Relaxed structures from a DFT study of a free-standing 2.04 nm diameter [110] nanowire of Ag (Fm-3m); 55 atoms per repeat

They can include metastable forms, forms that only their symmetry keeps from distorting, and reference structures, such as a clean host or a free molecule. Many lattices were held, and may come from another functional.

A wire (55 Ag atoms), relaxed in PBEsol:
55
Lattice="2.9027 0 0 0 31.3 0 0 -15.65 27.1066" pbc="T F F"
Ag 1.451 5.798 5.116
Ag 0 8.22 5.091
Ag 1.451 10.64 5.079
Ag 0 3.383 5.208
Ag 0 13.054 5.191
Ag 0 6.575 7.44
Ag 1.451 9.024 7.416
Ag 0 11.48 7.431
Ag 1.451 13.973 7.435
Ag 0 1.656 7.465
Ag 1.451 4.11 7.458
Ag 0 9.86 9.739
Ag 1.451 12.326 9.736
Ag 0 14.791 9.724
Ag 0 0.028 9.77
Ag 1.451 2.46 9.761
Ag 0 4.93 9.766
Ag 1.451 7.397 9.756
Ag 0 13.142 12.047
Ag 1.451 15.593 12.02
Ag 1.451 0.839 12.085
Ag 0 3.289 12.087
Ag 1.451 5.753 12.089
Ag 0 8.217 12.076
Ag 1.451 10.679 12.059
Ag 0 -1.523 12.152
Ag 0 16.39 14.313
Ag 0 1.644 14.415
Ag 1.451 4.102 14.416
Ag 0 6.563 14.416
Ag 1.451 9.025 14.402
Ag 0 11.481 14.381
Ag 1.451 13.937 14.364
Ag 1.451 -0.806 14.458
Ag 1.451 17.086 16.629
Ag 0 -0.021 16.749
Ag 1.451 2.438 16.732
Ag 0 4.907 16.744
Ag 1.451 7.369 16.742
Ag 0 9.827 16.724
Ag 1.451 12.282 16.705
Ag 0 14.727 16.69
Ag 1.451 0.776 19.036
Ag 0 3.274 19.042
Ag 1.451 10.63 19.046
Ag 0 13.087 19.012
Ag 1.451 15.529 19
Ag 1.451 5.728 19.07
Ag 0 8.18 19.068
Ag 0 1.689 21.273
Ag 1.451 13.816 21.257
Ag 1.451 4.108 21.391
Ag 0 6.541 21.399
Ag 1.451 8.973 21.39
Ag 0 11.401 21.375

A wire (55 Ag atoms), relaxed in r2SCAN:
55
Lattice="2.9027 0 0 0 31.3 0 0 -15.65 27.1066" pbc="T F F"
Ag 0 8.211 4.937
Ag 1.451 10.676 4.929
Ag 1.451 5.75 4.963
Ag 0 3.301 5.083
Ag 0 13.137 5.064
Ag 0 6.548 7.339
Ag 1.451 9.045 7.304
Ag 0 11.54 7.331
Ag 1.451 14.09 7.339
Ag 0 1.542 7.361
Ag 1.451 4.04 7.371
Ag 0 -0.11 9.699
Ag 1.451 2.37 9.698
Ag 0 4.888 9.709
Ag 1.451 7.397 9.69
Ag 0 9.902 9.661
Ag 1.451 12.409 9.668
Ag 0 14.925 9.668
Ag 1.451 0.733 12.049
Ag 0 8.23 12.047
Ag 1.451 10.73 12.024
Ag 0 13.235 12.022
Ag 1.451 15.738 12.008
Ag 0 -1.67 12.118
Ag 0 3.221 12.067
Ag 1.451 5.727 12.071
Ag 0 16.534 14.337
Ag 0 1.539 14.424
Ag 1.451 4.039 14.439
Ag 0 6.54 14.439
Ag 1.451 9.04 14.412
Ag 0 11.537 14.385
Ag 1.451 14.033 14.383
Ag 1.451 -0.966 14.464
Ag 1.451 12.349 16.75
Ag 1.451 17.238 16.69
Ag 0 -0.17 16.793
Ag 1.451 2.34 16.788
Ag 0 4.848 16.809
Ag 1.451 7.353 16.803
Ag 0 9.848 16.775
Ag 0 14.838 16.751
Ag 1.451 0.644 19.118
Ag 0 3.196 19.13
Ag 1.451 10.679 19.128
Ag 0 13.18 19.096
Ag 1.451 15.67 19.097
Ag 1.451 5.69 19.17
Ag 0 8.186 19.163
Ag 0 1.593 21.392
Ag 1.451 13.926 21.379
Ag 1.451 4.057 21.531
Ag 0 6.532 21.541
Ag 1.451 9.008 21.526
Ag 0 11.471 21.5
